Relaxed structures from a DFT study of the Si vacancy on Ni-terminated δ-Ni2Si(100)

They can include metastable forms and reference structures, such as a clean host or a free molecule. Learned potentials proposed many of the starting structures, and made any amorphous part.

A slab (Ni60Si31), relaxed in r2SCAN with the first 40 atoms held:
91
Lattice="7.3951 -7.0088 0 7.3951 7.0088 0 0 0 24" pbc="T T F"
Ni 6.471 -3.084 6.5
Ni 10.168 -3.084 6.5
Ni 6.471 3.924 6.5
Ni 10.168 3.924 6.5
Si 2.773 -0.802 6.693
Si 6.471 -0.802 6.693
Si 10.168 -0.802 6.693
Si 13.866 -0.802 6.693
Si 4.622 -4.306 7.089
Si 8.32 -4.306 7.089
Si 4.622 2.703 7.089
Si 8.32 2.703 7.089
Ni 0.924 0.42 7.282
Ni 4.622 0.42 7.282
Ni 8.32 0.42 7.282
Ni 12.017 0.42 7.282
Ni 4.622 -2.061 7.915
Ni 8.32 -2.061 7.915
Ni 12.017 -2.061 7.915
Ni 8.319 4.948 7.915
Ni 6.471 -4.948 8.333
Ni 2.773 2.061 8.333
Ni 6.471 2.061 8.333
Ni 10.168 2.061 8.333
Ni 2.773 -0.42 8.966
Ni 6.471 -0.42 8.966
Ni 10.168 -0.42 8.966
Ni 13.866 -0.42 8.966
Si 6.471 -2.703 9.159
Si 10.168 -2.703 9.159
Si 6.471 4.306 9.159
Si 10.168 4.306 9.159
Si 0.924 0.802 9.555
Si 4.622 0.801 9.555
Si 8.32 0.802 9.555
Si 12.017 0.802 9.555
Ni 4.622 -3.925 9.748
Ni 8.32 -3.925 9.748
Ni 4.622 3.084 9.748
Ni 8.32 3.084 9.748
Ni 4.63 -1.446 10.337
Ni 8.319 -1.436 10.325
Ni 12.01 -1.446 10.337
Ni 8.32 5.551 10.378
Ni 6.462 -5.538 10.788
Ni 2.781 1.47 10.788
Ni 6.484 1.484 10.793
Ni 10.155 1.484 10.793
Ni 6.49 -3.087 11.396
Ni 10.149 -3.087 11.395
Ni 6.468 3.946 11.441
Ni 10.171 3.946 11.441
Si 2.788 -0.789 11.569
Si 6.49 -0.802 11.582
Si 10.149 -0.803 11.582
Si 13.851 -0.789 11.569
Si 4.642 -4.262 12.065
Si 8.32 -4.294 12.089
Ni 0.924 0.416 12.127
Ni 4.648 0.45 12.133
Ni 11.991 0.45 12.133
Si 4.602 2.747 12.065
Si 8.32 2.761 12.066
Ni 8.32 0.471 12.166
Ni 4.685 -2.022 12.767
Ni 8.32 -1.999 12.756
Ni 11.955 -2.022 12.767
Ni 8.32 5.012 12.917
Ni 6.463 -5.038 13.288
Ni 2.782 1.971 13.288
Ni 6.446 2.021 13.309
Ni 10.193 2.02 13.309
Ni 2.756 -0.427 13.764
Ni 6.469 -0.38 13.801
Ni 10.171 -0.381 13.801
Ni 13.884 -0.427 13.764
Si 2.815 -2.654 14.217
Si 6.43 4.354 14.216
Ni 8.32 -3.866 14.385
Si 4.58 0.792 14.448
Si 12.059 0.792 14.448
Ni 8.32 3.097 14.408
Ni 4.667 -3.912 14.451
Si 6.489 -2.587 14.461
Si 10.151 -2.588 14.463
Ni 0.925 0.84 14.477
Si 8.32 0.813 14.469
Ni 4.577 3.097 14.451
Ni 4.607 -1.408 15.068
Ni 8.32 -1.371 15.097
Ni 12.033 -1.409 15.068

A slab (Ni60Si31), relaxed in r2SCAN with the first 40 atoms held:
91
Lattice="7.3951 -7.0088 0 7.3951 7.0088 0 0 0 24" pbc="T T F"
Ni 6.471 -3.084 6.5
Ni 10.168 -3.084 6.5
Ni 6.471 3.924 6.5
Ni 10.168 3.924 6.5
Si 2.773 -0.802 6.693
Si 6.471 -0.802 6.693
Si 10.168 -0.802 6.693
Si 13.866 -0.802 6.693
Si 4.622 -4.306 7.089
Si 8.32 -4.306 7.089
Si 4.622 2.703 7.089
Si 8.32 2.703 7.089
Ni 0.924 0.42 7.282
Ni 4.622 0.42 7.282
Ni 8.32 0.42 7.282
Ni 12.017 0.42 7.282
Ni 4.622 -2.061 7.915
Ni 8.32 -2.061 7.915
Ni 12.017 -2.061 7.915
Ni 8.319 4.948 7.915
Ni 6.471 -4.948 8.333
Ni 2.773 2.061 8.333
Ni 6.471 2.061 8.333
Ni 10.168 2.061 8.333
Ni 2.773 -0.42 8.966
Ni 6.471 -0.42 8.966
Ni 10.168 -0.42 8.966
Ni 13.866 -0.42 8.966
Si 6.471 -2.703 9.159
Si 10.168 -2.703 9.159
Si 6.471 4.306 9.159
Si 10.168 4.306 9.159
Si 0.924 0.802 9.555
Si 4.622 0.801 9.555
Si 8.32 0.802 9.555
Si 12.017 0.802 9.555
Ni 4.622 -3.925 9.748
Ni 8.32 -3.925 9.748
Ni 4.622 3.084 9.748
Ni 8.32 3.084 9.748
Ni 4.62 -1.438 10.341
Ni 8.323 5.572 10.334
Ni 8.338 -1.449 10.367
Ni 11.995 -1.436 10.352
Ni 6.479 -5.544 10.791
Ni 10.175 1.44 10.804
Ni 2.768 1.485 10.803
Ni 6.46 1.456 10.794
Ni 6.464 -3.085 11.413
Ni 10.172 -3.056 11.422
Ni 6.497 3.913 11.376
Ni 10.16 3.926 11.394
Si 2.767 -0.798 11.588
Si 6.456 -0.806 11.602
Si 13.881 -0.802 11.591
Si 10.173 -0.831 11.704
Si 4.61 -4.269 12.053
Si 8.341 -4.228 12.1
Ni 8.317 0.442 12.12
Si 8.331 2.741 12.071
Si 4.613 2.759 12.081
Ni 12.022 0.446 12.167
Ni 0.924 0.463 12.162
Ni 4.615 0.453 12.156
Ni 4.587 -2.028 12.775
Ni 12.176 -2.016 12.764
Ni 8.32 4.994 12.773
Ni 8.199 -1.964 12.869
Ni 6.438 -5.006 13.288
Ni 2.794 1.974 13.329
Ni 6.479 2.035 13.293
Ni 10.178 2.016 13.313
Ni 2.782 -0.398 13.801
Ni 6.513 -0.353 13.833
Ni 13.869 -0.374 13.826
Ni 10.176 -2.673 13.928
Ni 10.09 -0.348 13.889
Si 6.441 -2.598 14.298
Ni 4.614 -3.891 14.446
Ni 8.274 -3.912 14.398
Si 8.297 0.928 14.357
Ni 4.66 3.12 14.449
Ni 8.332 3.175 14.439
Si 2.788 -2.581 14.532
Si 0.939 0.829 14.466
Si 4.634 0.829 14.471
Si 12.003 0.824 14.464
Si 6.491 4.439 14.494
Ni 11.946 -1.397 15.028
Ni 4.653 -1.37 15.092
Ni 8.334 5.655 15.119

A slab (Ni60Si31), relaxed in r2SCAN with the first 40 atoms held:
91
Lattice="7.3951 -7.0088 0 7.3951 7.0088 0 0 0 24" pbc="T T F"
Ni 6.471 -3.084 6.5
Ni 10.168 -3.084 6.5
Ni 6.471 3.924 6.5
Ni 10.168 3.924 6.5
Si 2.773 -0.802 6.693
Si 6.471 -0.802 6.693
Si 10.168 -0.802 6.693
Si 13.866 -0.802 6.693
Si 4.622 -4.306 7.089
Si 8.32 -4.306 7.089
Si 4.622 2.703 7.089
Si 8.32 2.703 7.089
Ni 0.924 0.42 7.282
Ni 4.622 0.42 7.282
Ni 8.32 0.42 7.282
Ni 12.017 0.42 7.282
Ni 4.622 -2.061 7.915
Ni 8.32 -2.061 7.915
Ni 12.017 -2.061 7.915
Ni 8.319 4.948 7.915
Ni 6.471 -4.948 8.333
Ni 2.773 2.061 8.333
Ni 6.471 2.061 8.333
Ni 10.168 2.061 8.333
Ni 2.773 -0.42 8.966
Ni 6.471 -0.42 8.966
Ni 10.168 -0.42 8.966
Ni 13.866 -0.42 8.966
Si 6.471 -2.703 9.159
Si 10.168 -2.703 9.159
Si 6.471 4.306 9.159
Si 10.168 4.306 9.159
Si 0.924 0.802 9.555
Si 4.622 0.801 9.555
Si 8.32 0.802 9.555
Si 12.017 0.802 9.555
Ni 4.622 -3.925 9.748
Ni 8.32 -3.925 9.748
Ni 4.622 3.084 9.748
Ni 8.32 3.084 9.748
Ni 4.614 -1.442 10.347
Ni 8.32 -1.437 10.33
Ni 12.025 -1.441 10.347
Ni 8.319 5.572 10.353
Ni 6.477 -5.553 10.792
Ni 2.767 1.456 10.792
Ni 6.479 1.475 10.796
Ni 10.161 1.475 10.796
Ni 6.478 -3.08 11.394
Ni 10.161 -3.08 11.394
Ni 6.466 3.942 11.41
Ni 10.172 3.942 11.41
Si 2.76 -0.789 11.621
Si 6.477 -0.808 11.594
Si 10.162 -0.808 11.594
Si 13.879 -0.789 11.622
Si 4.635 -4.257 12.068
Si 8.32 -4.289 12.079
Ni 4.632 0.447 12.142
Ni 12.008 0.447 12.142
Si 8.319 2.749 12.07
Si 4.609 2.751 12.068
Ni 0.924 0.464 12.247
Ni 8.32 0.459 12.157
Ni 4.642 -2.021 12.786
Ni 8.32 -2 12.76
Ni 11.996 -2.021 12.786
Ni 8.319 5.002 12.784
Ni 6.446 -5.023 13.267
Ni 2.799 1.985 13.267
Ni 6.45 2.043 13.31
Ni 10.189 2.043 13.31
Ni 2.712 -0.392 13.812
Ni 6.461 -0.36 13.803
Ni 10.178 -0.36 13.804
Ni 13.927 -0.392 13.812
Ni 8.32 -3.857 14.338
Si 2.803 -2.622 14.44
Si 4.56 0.818 14.447
Si 12.079 0.819 14.447
Ni 8.319 3.121 14.431
Si 6.441 4.387 14.439
Ni 4.663 -3.886 14.451
Si 6.487 -2.579 14.47
Si 10.152 -2.579 14.471
Si 8.319 0.843 14.45
Ni 4.581 3.122 14.451
Ni 4.615 -1.371 15.095
Ni 12.025 -1.371 15.095
Ni 8.319 -1.346 15.097
Ni 8.32 5.546 15.078

A slab (Ni60Si31), relaxed in r2SCAN with the first 40 atoms held:
91
Lattice="7.3951 -7.0088 0 7.3951 7.0088 0 0 0 24" pbc="T T F"
Ni 6.471 -3.084 6.5
Ni 10.168 -3.084 6.5
Ni 6.471 3.924 6.5
Ni 10.168 3.924 6.5
Si 2.773 -0.802 6.693
Si 6.471 -0.802 6.693
Si 10.168 -0.802 6.693
Si 13.866 -0.802 6.693
Si 4.622 -4.306 7.089
Si 8.32 -4.306 7.089
Si 4.622 2.703 7.089
Si 8.32 2.703 7.089
Ni 0.924 0.42 7.282
Ni 4.622 0.42 7.282
Ni 8.32 0.42 7.282
Ni 12.017 0.42 7.282
Ni 4.622 -2.061 7.915
Ni 8.32 -2.061 7.915
Ni 12.017 -2.061 7.915
Ni 8.319 4.948 7.915
Ni 6.471 -4.948 8.333
Ni 2.773 2.061 8.333
Ni 6.471 2.061 8.333
Ni 10.168 2.061 8.333
Ni 2.773 -0.42 8.966
Ni 6.471 -0.42 8.966
Ni 10.168 -0.42 8.966
Ni 13.866 -0.42 8.966
Si 6.471 -2.703 9.159
Si 10.168 -2.703 9.159
Si 6.471 4.306 9.159
Si 10.168 4.306 9.159
Si 0.924 0.802 9.555
Si 4.622 0.801 9.555
Si 8.32 0.802 9.555
Si 12.017 0.802 9.555
Ni 4.622 -3.925 9.748
Ni 8.32 -3.925 9.748
Ni 4.622 3.084 9.748
Ni 8.32 3.084 9.748
Ni 4.628 -1.442 10.338
Ni 8.316 -1.437 10.33
Ni 8.318 5.563 10.346
Ni 12.016 -1.46 10.365
Ni 6.468 -5.543 10.786
Ni 2.793 1.479 10.792
Ni 6.467 1.478 10.789
Ni 10.154 1.471 10.791
Ni 6.47 -3.089 11.397
Ni 10.167 -3.072 11.438
Ni 6.459 3.939 11.441
Ni 10.187 3.924 11.397
Si 2.789 -0.805 11.585
Si 6.469 -0.805 11.593
Si 10.148 -0.801 11.586
Si 13.873 -0.797 11.601
Si 4.638 -4.269 12.076
Si 8.315 -4.288 12.083
Ni 0.94 0.428 12.115
Ni 12.003 0.426 12.091
Si 4.611 2.745 12.062
Si 8.326 2.746 12.057
Ni 4.632 0.45 12.158
Ni 8.307 0.464 12.153
Ni 4.632 -2.021 12.782
Ni 8.28 -1.992 12.752
Ni 8.364 4.985 12.764
Ni 12.006 -2.001 12.903
Ni 6.459 -5.051 13.286
Ni 2.771 1.97 13.303
Ni 6.471 2.002 13.303
Ni 10.185 2.023 13.302
Ni 2.757 -0.439 13.804
Ni 6.469 -0.384 13.814
Ni 10.234 -0.378 13.808
Ni 13.805 -0.43 13.824
Si 10.137 -2.632 14.229
Si 6.485 4.319 14.176
Si 12.036 0.884 14.335
Ni 8.28 -3.861 14.384
Ni 4.601 3.084 14.408
Ni 8.342 3.081 14.429
Ni 8.29 -6.155 14.469
Ni 4.659 -3.864 14.452
Si 2.79 -2.629 14.483
Si 6.48 -2.558 14.525
Si 4.587 0.792 14.463
Si 8.352 0.795 14.462
Ni 8.271 5.565 15.026
Ni 4.619 -1.382 15.12
Ni 8.369 -1.384 15.072

A slab (Ni60Si31), relaxed in r2SCAN with the first 40 atoms held:
91
Lattice="7.3951 -7.0088 0 7.3951 7.0088 0 0 0 24" pbc="T T F"
Ni 6.471 -3.084 6.5
Ni 10.168 -3.084 6.5
Ni 6.471 3.924 6.5
Ni 10.168 3.924 6.5
Si 2.773 -0.802 6.693
Si 6.471 -0.802 6.693
Si 10.168 -0.802 6.693
Si 13.866 -0.802 6.693
Si 4.622 -4.306 7.089
Si 8.32 -4.306 7.089
Si 4.622 2.703 7.089
Si 8.32 2.703 7.089
Ni 0.924 0.42 7.282
Ni 4.622 0.42 7.282
Ni 8.32 0.42 7.282
Ni 12.017 0.42 7.282
Ni 4.622 -2.061 7.915
Ni 8.32 -2.061 7.915
Ni 12.017 -2.061 7.915
Ni 8.319 4.948 7.915
Ni 6.471 -4.948 8.333
Ni 2.773 2.061 8.333
Ni 6.471 2.061 8.333
Ni 10.168 2.061 8.333
Ni 2.773 -0.42 8.966
Ni 6.471 -0.42 8.966
Ni 10.168 -0.42 8.966
Ni 13.866 -0.42 8.966
Si 6.471 -2.703 9.159
Si 10.168 -2.703 9.159
Si 6.471 4.306 9.159
Si 10.168 4.306 9.159
Si 0.924 0.802 9.555
Si 4.622 0.801 9.555
Si 8.32 0.802 9.555
Si 12.017 0.802 9.555
Ni 4.622 -3.925 9.748
Ni 8.32 -3.925 9.748
Ni 4.622 3.084 9.748
Ni 8.32 3.084 9.748
Ni 4.62 -1.441 10.34
Ni 8.327 -1.445 10.34
Ni 12.009 -1.445 10.34
Ni 8.322 5.568 10.339
Ni 6.474 -5.531 10.805
Ni 2.773 1.467 10.781
Ni 6.468 1.478 10.806
Ni 10.168 1.459 10.796
Ni 6.465 -3.076 11.403
Ni 10.168 -3.061 11.411
Ni 6.477 3.933 11.403
Ni 10.168 3.926 11.401
Si 2.773 -0.803 11.601
Si 6.471 -0.803 11.586
Si 10.168 -0.807 11.631
Si 13.866 -0.803 11.586
Si 4.619 -4.262 12.079
Si 8.337 -4.236 12.075
Ni 0.917 0.456 12.149
Ni 4.629 0.456 12.149
Ni 8.316 0.457 12.149
Ni 12.021 0.457 12.149
Si 8.322 2.747 12.079
Si 4.604 2.773 12.075
Ni 4.617 -2.015 12.777
Ni 8.279 -1.984 12.781
Ni 12.057 -1.984 12.781
Ni 8.324 4.993 12.777
Ni 2.773 1.949 13.234
Ni 10.168 1.95 13.306
Ni 6.5 -4.913 13.35
Ni 6.441 2.096 13.35
Ni 10.168 -0.468 13.834
Ni 2.773 -0.384 13.811
Ni 6.474 -0.343 13.79
Ni 13.863 -0.343 13.79
Ni 4.59 -3.857 14.433
Ni 8.475 -3.807 14.386
Si 6.492 -2.612 14.41
Si 0.936 0.881 14.445
Si 4.61 0.881 14.446
Si 8.334 0.855 14.445
Si 12.003 0.855 14.444
Ni 4.467 3.203 14.385
Ni 8.351 3.152 14.433
Si 6.45 4.397 14.41
Si 2.773 -2.549 14.543
Ni 4.656 -1.338 15.088
Ni 8.304 -1.336 15.073
Ni 12.033 -1.336 15.073
Ni 8.286 5.671 15.088

A slab (Ni60Si31), relaxed in r2SCAN with the first 40 atoms held:
91
Lattice="7.3951 -7.0088 0 7.3951 7.0088 0 0 0 24" pbc="T T F"
Ni 6.471 -3.084 6.5
Ni 10.168 -3.084 6.5
Ni 6.471 3.924 6.5
Ni 10.168 3.924 6.5
Si 2.773 -0.802 6.693
Si 6.471 -0.802 6.693
Si 10.168 -0.802 6.693
Si 13.866 -0.802 6.693
Si 4.622 -4.306 7.089
Si 8.32 -4.306 7.089
Si 4.622 2.703 7.089
Si 8.32 2.703 7.089
Ni 0.924 0.42 7.282
Ni 4.622 0.42 7.282
Ni 8.32 0.42 7.282
Ni 12.017 0.42 7.282
Ni 4.622 -2.061 7.915
Ni 8.32 -2.061 7.915
Ni 12.017 -2.061 7.915
Ni 8.319 4.948 7.915
Ni 6.471 -4.948 8.333
Ni 2.773 2.061 8.333
Ni 6.471 2.061 8.333
Ni 10.168 2.061 8.333
Ni 2.773 -0.42 8.966
Ni 6.471 -0.42 8.966
Ni 10.168 -0.42 8.966
Ni 13.866 -0.42 8.966
Si 6.471 -2.703 9.159
Si 10.168 -2.703 9.159
Si 6.471 4.306 9.159
Si 10.168 4.306 9.159
Si 0.924 0.802 9.555
Si 4.622 0.801 9.555
Si 8.32 0.802 9.555
Si 12.017 0.802 9.555
Ni 4.622 -3.925 9.748
Ni 8.32 -3.925 9.748
Ni 4.622 3.084 9.748
Ni 8.32 3.084 9.748
Ni 4.627 -1.444 10.338
Ni 8.32 -1.433 10.266
Ni 12.012 -1.444 10.338
Ni 8.319 5.567 10.339
Ni 6.447 -5.545 10.79
Ni 2.797 1.464 10.79
Ni 6.457 1.468 10.784
Ni 10.183 1.469 10.784
Ni 6.492 -3.103 11.426
Ni 10.147 -3.103 11.425
Ni 6.467 3.924 11.403
Ni 10.172 3.924 11.403
Si 2.782 -0.807 11.598
Si 6.471 -0.811 11.591
Si 10.168 -0.811 11.592
Si 13.857 -0.807 11.598
Si 4.647 -4.275 12.079
Ni 0.924 0.475 12.093
Ni 8.32 0.504 12.117
Si 4.597 2.734 12.079
Si 8.32 2.777 12.071
Ni 4.64 0.43 12.163
Ni 11.999 0.43 12.163
Si 8.32 -4.156 12.342
Ni 8.32 -1.866 12.618
Ni 4.614 -2.038 12.779
Ni 12.026 -2.038 12.779
Ni 8.319 5.019 12.774
Ni 6.497 -5.114 13.322
Ni 2.748 1.894 13.322
Ni 6.47 2.005 13.298
Ni 10.169 2.006 13.298
Ni 2.823 -0.456 13.826
Ni 13.816 -0.456 13.826
Ni 6.541 -0.402 13.836
Ni 10.099 -0.401 13.835
Ni 6.693 -2.82 14.054
Ni 9.947 -2.82 14.054
Ni 4.664 -3.93 14.411
Si 0.924 0.735 14.362
Si 8.32 0.956 14.404
Ni 4.581 3.079 14.411
Ni 8.32 3.181 14.423
Si 2.815 -2.637 14.507
Si 4.65 0.795 14.466
Si 11.99 0.795 14.466
Si 6.429 4.371 14.507
Si 8.32 -1.481 14.885
Ni 4.745 -1.459 15.05
Ni 11.894 -1.459 15.05
Ni 8.32 5.602 15.118

A slab (Ni60Si31), relaxed in r2SCAN with the first 40 atoms held:
91
Lattice="7.3951 -7.0088 0 7.3951 7.0088 0 0 0 24" pbc="T T F"
Ni 6.471 -3.084 6.5
Ni 10.168 -3.084 6.5
Ni 6.471 3.924 6.5
Ni 10.168 3.924 6.5
Si 2.773 -0.802 6.693
Si 6.471 -0.802 6.693
Si 10.168 -0.802 6.693
Si 13.866 -0.802 6.693
Si 4.622 -4.306 7.089
Si 8.32 -4.306 7.089
Si 4.622 2.703 7.089
Si 8.32 2.703 7.089
Ni 0.924 0.42 7.282
Ni 4.622 0.42 7.282
Ni 8.32 0.42 7.282
Ni 12.017 0.42 7.282
Ni 4.622 -2.061 7.915
Ni 8.32 -2.061 7.915
Ni 12.017 -2.061 7.915
Ni 8.319 4.948 7.915
Ni 6.471 -4.948 8.333
Ni 2.773 2.061 8.333
Ni 6.471 2.061 8.333
Ni 10.168 2.061 8.333
Ni 2.773 -0.42 8.966
Ni 6.471 -0.42 8.966
Ni 10.168 -0.42 8.966
Ni 13.866 -0.42 8.966
Si 6.471 -2.703 9.159
Si 10.168 -2.703 9.159
Si 6.471 4.306 9.159
Si 10.168 4.306 9.159
Si 0.924 0.802 9.555
Si 4.622 0.801 9.555
Si 8.32 0.802 9.555
Si 12.017 0.802 9.555
Ni 4.622 -3.925 9.748
Ni 8.32 -3.925 9.748
Ni 4.622 3.084 9.748
Ni 8.32 3.084 9.748
Ni 4.633 -1.44 10.339
Ni 8.331 -1.429 10.312
Ni 8.324 5.566 10.333
Ni 11.992 -1.439 10.354
Ni 6.468 -5.561 10.773
Ni 6.47 1.441 10.793
Ni 10.168 1.447 10.816
Ni 2.773 1.48 10.808
Ni 6.458 -3.088 11.388
Ni 10.172 -3.075 11.432
Ni 6.491 3.903 11.383
Ni 10.167 3.925 11.402
Si 2.782 -0.806 11.583
Si 13.868 -0.81 11.59
Si 6.461 -0.812 11.655
Si 10.168 -0.842 11.705
Si 4.637 -4.251 12.066
Si 8.317 -4.252 12.089
Ni 0.935 0.439 12.137
Si 8.327 2.733 12.075
Si 4.617 2.757 12.104
Ni 8.325 0.447 12.167
Ni 12.003 0.445 12.174
Ni 4.623 0.456 12.165
Ni 8.242 -1.983 12.692
Ni 4.602 -1.988 12.782
Ni 12.137 -2.016 12.785
Ni 8.322 4.987 12.771
Ni 6.46 -5.084 13.212
Ni 6.48 1.939 13.295
Ni 2.752 2.023 13.362
Ni 10.214 2.107 13.356
Ni 2.788 -0.371 13.79
Ni 13.879 -0.385 13.815
Ni 6.536 -0.494 13.912
Ni 10.125 -0.281 13.905
Ni 10.153 -2.651 14.043
Ni 4.804 -3.797 14.381
Ni 8.125 -3.842 14.371
Si 2.815 -2.623 14.435
Si 0.925 0.867 14.449
Si 8.291 0.945 14.437
Ni 4.683 3.134 14.444
Ni 8.294 3.181 14.432
Si 4.64 0.85 14.46
Si 12.058 0.909 14.463
Si 6.482 4.465 14.528
Si 8.357 -1.54 14.898
Ni 4.602 -1.336 15.092
Ni 11.987 -1.322 15.058
Ni 8.366 5.664 15.092

A slab (Ni60Si31), relaxed in r2SCAN with the first 40 atoms held:
91
Lattice="7.3951 -7.0088 0 7.3951 7.0088 0 0 0 24" pbc="T T F"
Ni 6.471 -3.084 6.5
Ni 10.168 -3.084 6.5
Ni 6.471 3.924 6.5
Ni 10.168 3.924 6.5
Si 2.773 -0.802 6.693
Si 6.471 -0.802 6.693
Si 10.168 -0.802 6.693
Si 13.866 -0.802 6.693
Si 4.622 -4.306 7.089
Si 8.32 -4.306 7.089
Si 4.622 2.703 7.089
Si 8.32 2.703 7.089
Ni 0.924 0.42 7.282
Ni 4.622 0.42 7.282
Ni 8.32 0.42 7.282
Ni 12.017 0.42 7.282
Ni 4.622 -2.061 7.915
Ni 8.32 -2.061 7.915
Ni 12.017 -2.061 7.915
Ni 8.319 4.948 7.915
Ni 6.471 -4.948 8.333
Ni 2.773 2.061 8.333
Ni 6.471 2.061 8.333
Ni 10.168 2.061 8.333
Ni 2.773 -0.42 8.966
Ni 6.471 -0.42 8.966
Ni 10.168 -0.42 8.966
Ni 13.866 -0.42 8.966
Si 6.471 -2.703 9.159
Si 10.168 -2.703 9.159
Si 6.471 4.306 9.159
Si 10.168 4.306 9.159
Si 0.924 0.802 9.555
Si 4.622 0.801 9.555
Si 8.32 0.802 9.555
Si 12.017 0.802 9.555
Ni 4.622 -3.925 9.748
Ni 8.32 -3.925 9.748
Ni 4.622 3.084 9.748
Ni 8.32 3.084 9.748
Ni 12.023 -1.452 10.335
Ni 4.629 -1.443 10.338
Ni 8.312 -1.441 10.329
Ni 8.314 5.564 10.315
Ni 6.466 -5.55 10.778
Ni 2.784 1.477 10.798
Ni 6.472 1.47 10.782
Ni 10.162 1.481 10.8
Ni 6.478 -3.086 11.399
Ni 10.146 -3.086 11.408
Ni 6.465 3.948 11.414
Ni 10.185 3.927 11.414
Si 2.78 -0.799 11.576
Si 6.476 -0.802 11.608
Si 10.158 -0.811 11.568
Si 13.868 -0.796 11.617
Si 4.654 -4.276 12.083
Si 8.308 -4.291 12.102
Ni 0.938 0.442 12.14
Ni 12.002 0.437 12.13
Ni 8.327 0.463 12.145
Si 4.624 2.764 12.081
Si 8.299 2.765 12.089
Ni 4.621 0.45 12.152
Ni 8.348 5.028 12.719
Ni 4.642 -2.012 12.778
Ni 8.307 -1.989 12.76
Ni 11.958 -1.998 12.775
Ni 6.466 -5.161 13.268
Ni 2.784 2.033 13.342
Ni 6.474 1.979 13.254
Ni 10.162 2.102 13.345
Ni 13.823 -0.588 13.836
Ni 2.731 -0.444 13.807
Ni 6.467 -0.349 13.824
Ni 10.166 -0.336 13.769
Si 10.247 4.296 14.336
Ni 4.753 -3.897 14.439
Ni 8.24 -3.838 14.377
Si 10.149 -2.638 14.35
Si 12.047 0.821 14.439
Si 4.574 0.852 14.445
Si 8.316 0.914 14.441
Ni 4.721 3.173 14.386
Ni 8.206 3.277 14.431
Si 6.494 -2.492 14.587
Ni 0.873 0.815 14.562
Si 8.228 5.591 14.943
Ni 4.598 -1.362 15.094
Ni 11.914 -1.367 15.083
Ni 8.372 -1.311 15.082

A slab (Ni60Si31), relaxed in r2SCAN with the first 40 atoms held:
91
Lattice="7.3951 -7.0088 0 7.3951 7.0088 0 0 0 24" pbc="T T F"
Ni 6.471 -3.084 6.5
Ni 10.168 -3.084 6.5
Ni 6.471 3.924 6.5
Ni 10.168 3.924 6.5
Si 2.773 -0.802 6.693
Si 6.471 -0.802 6.693
Si 10.168 -0.802 6.693
Si 13.866 -0.802 6.693
Si 4.622 -4.306 7.089
Si 8.32 -4.306 7.089
Si 4.622 2.703 7.089
Si 8.32 2.703 7.089
Ni 0.924 0.42 7.282
Ni 4.622 0.42 7.282
Ni 8.32 0.42 7.282
Ni 12.017 0.42 7.282
Ni 4.622 -2.061 7.915
Ni 8.32 -2.061 7.915
Ni 12.017 -2.061 7.915
Ni 8.319 4.948 7.915
Ni 6.471 -4.948 8.333
Ni 2.773 2.061 8.333
Ni 6.471 2.061 8.333
Ni 10.168 2.061 8.333
Ni 2.773 -0.42 8.966
Ni 6.471 -0.42 8.966
Ni 10.168 -0.42 8.966
Ni 13.866 -0.42 8.966
Si 6.471 -2.703 9.159
Si 10.168 -2.703 9.159
Si 6.471 4.306 9.159
Si 10.168 4.306 9.159
Si 0.924 0.802 9.555
Si 4.622 0.801 9.555
Si 8.32 0.802 9.555
Si 12.017 0.802 9.555
Ni 4.622 -3.925 9.748
Ni 8.32 -3.925 9.748
Ni 4.622 3.084 9.748
Ni 8.32 3.084 9.748
Ni 4.6 -1.44 10.33
Ni 8.371 -1.44 10.333
Ni 8.344 5.567 10.319
Ni 11.956 -1.441 10.361
Ni 6.503 -5.529 10.78
Ni 10.177 1.424 10.78
Ni 2.772 1.507 10.809
Ni 6.434 1.47 10.78
Ni 6.404 -3.109 11.39
Ni 6.54 3.886 11.388
Ni 10.158 3.918 11.377
Ni 10.173 -2.98 11.46
Si 13.903 -0.831 11.527
Si 2.767 -0.799 11.614
Si 6.436 -0.817 11.558
Si 4.545 -4.309 12.069
Si 8.324 -4.248 12.071
Ni 8.263 0.411 12.075
Ni 12.094 0.417 12.09
Si 8.374 2.678 12.092
Si 4.637 2.76 12.081
Ni 0.925 0.462 12.151
Ni 4.612 0.455 12.164
Si 10.175 -0.787 12.268
Ni 8.149 -2.022 12.707
Ni 4.566 -2.029 12.772
Ni 12.223 -2.035 12.762
Ni 8.359 4.992 12.76
Ni 10.199 1.593 13.229
Ni 6.414 -4.953 13.313
Ni 6.514 1.96 13.311
Ni 2.769 2.096 13.33
Ni 6.489 -0.486 13.817
Ni 13.891 -0.382 13.754
Ni 2.768 -0.283 13.826
Ni 10.198 -2.404 14.019
Si 6.27 -2.773 14.328
Ni 8.51 3.075 14.348
Si 6.587 4.323 14.348
Si 8.286 -6.111 14.447
Ni 4.361 -3.963 14.397
Ni 8.276 -3.81 14.436
Si 11.992 0.734 14.401
Ni 4.667 3.137 14.429
Si 2.735 -2.439 14.543
Ni 8.466 0.649 14.484
Si 4.686 0.844 14.456
Si 8.347 -1.519 14.955
Ni 4.611 -1.371 15.103
Ni 12.114 -1.421 15.058
Ni 8.276 5.687 15.093
